Relaxed structures: Hf2Mo2C3

One point defect at a time was put into Hf2Mo2C3: C vacancy (next to 4 Hf and 2 Mo); C vacancy (next to 3 Hf and 3 Mo); Hf interstitial. The perfect cell has 35 atoms. Its lattice was held, and the atoms relaxed.

Hf2Mo2C3 (P-1), relaxed in r2SCAN:
{"group": "P-1", "cell": {"a": 3.181, "b": 5.428, "c": 5.581, "alpha": 104.82, "beta": 106.56, "gamma": 90.0}, "sites": [["C", "1a", 0, 0, 0], ["C", "2i", 0.2495, 0.7504, 0.4989], ["Hf", "2i", 0.382, 0.1456, 0.764], ["Mo", "2i", 0.1427, 0.3518, 0.2859]]}

Hf2Mo2C3 (P-1), relaxed in PBEsol:
{"group": "P-1", "cell": {"a": 3.157, "b": 5.395, "c": 5.54, "alpha": 75.41, "beta": 73.45, "gamma": 90.0}, "sites": [["C", "1a", 0, 0, 0], ["C", "2i", 0.2499, 0.7498, 0.5002], ["Hf", "2i", 0.3817, 0.1453, 0.2366], ["Mo", "2i", 0.1421, 0.3527, 0.7155]]}

A neutral C vacancy (next to 4 Hf and 2 Mo) in Hf2Mo2C3 (P-1), 35-atom cell, relaxed in r2SCAN:
{"group": "P-1", "cell": {"a": 7.169, "b": 8.084, "c": 8.363, "alpha": 82.65, "beta": 67.85, "gamma": 88.12}, "sites": [["C", "2i", 0.0467, 0.5526, 0.3], ["C", "2i", 0.149, 0.6531, 0.9], ["C", "2i", 0.1993, 0.1996, 0.1978], ["C", "2i", 0.25, 0.752, 0.5011], ["C", "2i", 0.3489, 0.8528, 0.0989], ["C", "2i", 0.3998, 0.4005, 0.3994], ["C", "2i", 0.45, 0.9505, 0.7001], ["Hf", "2i", 0.0772, 0.3144, 0.4553], ["Hf", "2i", 0.127, 0.891, 0.7337], ["Hf", "2i", 0.2787, 0.5128, 0.6589], ["Hf", "2i", 0.3308, 0.0951, 0.9352], ["Hf", "2i", 0.4734, 0.7149, 0.8584], ["Mo", "2i", 0.0556, 0.7675, 0.133], ["Mo", "2i", 0.1398, 0.4244, 0.0732], ["Mo", "2i", 0.2556, 0.976, 0.3238], ["Mo", "2i", 0.3398, 0.6279, 0.2747], ["Mo", "2i", 0.4566, 0.1742, 0.5264]]}

A neutral C vacancy (next to 4 Hf and 2 Mo) in Hf2Mo2C3 (P-1), 35-atom cell, relaxed in PBEsol:
{"group": "P-1", "cell": {"a": 7.115, "b": 8.042, "c": 8.305, "alpha": 82.85, "beta": 67.75, "gamma": 88.25}, "sites": [["C", "2i", 0.0481, 0.5525, 0.2992], ["C", "2i", 0.148, 0.6529, 0.9009], ["C", "2i", 0.1993, 0.1994, 0.1978], ["C", "2i", 0.2507, 0.7518, 0.5006], ["C", "2i", 0.3481, 0.8527, 0.0996], ["C", "2i", 0.3997, 0.4004, 0.3995], ["C", "2i", 0.4506, 0.9505, 0.6995], ["Hf", "2i", 0.0768, 0.3145, 0.4556], ["Hf", "2i", 0.1268, 0.8903, 0.7346], ["Hf", "2i", 0.278, 0.5132, 0.6589], ["Hf", "2i", 0.3307, 0.0941, 0.9358], ["Hf", "2i", 0.4734, 0.7148, 0.8585], ["Mo", "2i", 0.0545, 0.7681, 0.1335], ["Mo", "2i", 0.1414, 0.4246, 0.0723], ["Mo", "2i", 0.2547, 0.9757, 0.3252], ["Mo", "2i", 0.3415, 0.6276, 0.2737], ["Mo", "2i", 0.4556, 0.1741, 0.5271]]}

A neutral C vacancy (next to 3 Hf and 3 Mo) in Hf2Mo2C3 (P-1), 35-atom cell, relaxed in r2SCAN:
34
Lattice="-5.3499 4.7717 -0.0162 -3.8852 -4.7717 -5.2431 -1.4647 -6.3623 5.2269" pbc="T T T"
C -3.868 -4.768 -5.192
Hf -5.361 -3.175 -4.477
C -6.928 -1.578 -3.932
Mo -8.237 -3.176 -3.404
Mo -8.251 -0.003 -3.348
Mo -6.332 -4.787 -1.88
Mo -6.348 -1.664 -1.866
Mo -6.358 1.662 -1.856
C -7.663 -6.371 -1.335
C -7.656 -3.189 -1.328
C -2.308 -1.576 -1.319
Hf -3.926 -6.396 -0.789
Hf -9.223 -4.787 -0.793
Hf -3.933 -3.142 -0.799
Hf -3.876 0.017 -0.775
C -5.344 -7.951 -0.019
C -5.347 -4.778 -0.016
C -5.35 -1.591 -0.033
C -5.36 1.595 -0.028
Hf -6.857 -6.362 0.75
Hf -6.842 -3.181 0.745
Hf -1.484 -1.598 0.755
Hf -6.792 -0.006 0.811
C -3.031 -6.359 1.283
C -8.391 -4.779 1.304
C -3.031 -3.19 1.266
C -3.04 0.001 1.287
Mo -4.333 -7.956 1.824
Mo -4.31 -4.772 1.776
Mo -4.328 -1.583 1.818
Mo -2.443 -6.34 3.388
Mo -2.456 -3.19 3.362
C -3.779 -4.771 3.901
Hf -5.337 -3.186 4.459

A neutral C vacancy (next to 3 Hf and 3 Mo) in Hf2Mo2C3 (P-1), 35-atom cell, relaxed in PBEsol:
34
Lattice="-5.3101 4.7351 -0.0267 -3.8666 -4.7351 -5.2251 -1.4435 -6.3134 5.1984" pbc="T T T"
C -9.16 0.003 -5.206
Hf -5.334 -3.149 -4.468
C -6.892 -1.564 -3.922
Mo -8.188 -3.15 -3.4
Mo -8.207 -0.003 -3.356
Mo -6.283 -4.748 -1.886
Mo -6.295 -1.643 -1.873
Mo -6.304 1.641 -1.864
C -7.6 -6.322 -1.347
C -7.597 -3.162 -1.34
C -2.289 -1.567 -1.32
Hf -3.89 -6.345 -0.788
Hf -9.152 -4.75 -0.806
Hf -3.9 -3.119 -0.799
Hf -3.847 0.016 -0.776
C -5.303 -7.89 -0.03
C -5.307 -4.741 -0.029
C -5.31 -1.578 -0.039
C -5.319 1.582 -0.034
Hf -6.804 -6.313 0.729
Hf -6.79 -3.158 0.726
Hf -1.474 -1.584 0.747
Hf -6.747 -0.005 0.78
C -3.011 -6.312 1.275
C -8.335 -4.745 1.285
C -3.011 -3.163 1.259
C -3.02 0.001 1.28
Mo -4.305 -7.896 1.812
Mo -4.282 -4.735 1.769
Mo -4.301 -1.572 1.806
Mo -2.424 -3.166 3.338
Mo -2.413 -6.294 3.361
C -3.736 -4.735 3.871
Hf -5.286 -3.161 4.426

A neutral Hf interstitial in Hf2Mo2C3 (P-1), 35-atom cell, relaxed in r2SCAN:
36
Lattice="-5.3499 4.7717 -0.0162 -3.8852 -4.7717 -5.2431 -1.4647 -6.3623 5.2269" pbc="T T T"
Hf -5.267 -3.205 -4.48
C -6.84 -1.495 -3.984
Mo -7.8 -3.213 -3.558
Mo -8.214 -0.044 -3.398
Mo -6.332 -4.82 -1.856
Mo -6.315 -1.612 -1.881
Mo -6.336 1.552 -1.874
C -7.703 -3.207 -1.392
C -2.35 -1.63 -1.372
C -7.672 -0.019 -1.369
C -7.742 -6.26 -1.294
Hf -3.87 -3.204 -0.757
Hf -3.916 -0.067 -0.821
Hf -3.838 -6.315 -0.643
Hf -9.197 -4.831 -0.618
C -5.372 -7.951 -0.104
C -5.352 -4.774 -0.015
C -5.348 -1.64 -0.017
C -5.35 4.746 -0.016
C -5.328 1.537 0.072
Hf -1.503 -1.583 0.586
Hf -6.862 -0.1 0.61
Hf -6.83 -3.21 0.725
Hf -6.784 -6.347 0.789
C -3.028 -6.395 1.337
C -8.349 -4.784 1.34
C -2.958 -0.154 1.262
C -2.997 -3.207 1.359
Mo -4.363 -7.966 1.842
Mo -4.385 -4.802 1.849
Mo -4.368 -1.594 1.824
Hf -6.082 1.564 2.597
Mo -2.485 -6.37 3.366
Mo -2.899 -3.201 3.525
C -3.859 -4.919 3.951
Hf -5.433 -3.209 4.448

A neutral Hf interstitial in Hf2Mo2C3 (P-1), 35-atom cell, relaxed in PBEsol:
36
Lattice="-5.3101 4.7351 -0.0267 -3.8666 -4.7351 -5.2251 -1.4435 -6.3134 5.1984" pbc="T T T"
Hf -5.239 -3.18 -4.474
C -6.795 -1.483 -3.977
Mo -7.757 -3.189 -3.559
Mo -8.171 -0.045 -3.399
Mo -6.277 -4.786 -1.867
Mo -6.263 -1.598 -1.889
Mo -6.283 1.539 -1.876
C -7.636 -3.182 -1.407
C -2.324 -1.618 -1.374
C -7.608 -0.019 -1.382
C -7.689 -6.212 -1.304
Hf -3.838 -3.18 -0.761
Hf -3.884 -0.074 -0.817
Hf -3.803 -6.264 -0.653
Hf -9.128 -4.787 -0.637
C -5.33 -7.885 -0.112
C -5.31 -4.735 -0.026
C -5.31 -1.63 -0.028
C -5.31 4.709 -0.027
C -5.29 1.52 0.059
Hf -1.492 -1.578 0.583
Hf -6.817 -0.1 0.6
Hf -6.782 -3.185 0.707
Hf -6.736 -6.291 0.763
C -3.012 -6.346 1.329
C -8.296 -4.747 1.321
C -2.931 -0.153 1.251
C -2.985 -3.183 1.354
Mo -4.337 -7.904 1.822
Mo -4.358 -4.767 1.836
Mo -4.342 -1.579 1.813
Hf -6.032 1.553 2.573
Mo -2.45 -6.32 3.346
Mo -2.864 -3.176 3.506
C -3.826 -4.882 3.924
Hf -5.381 -3.184 4.421
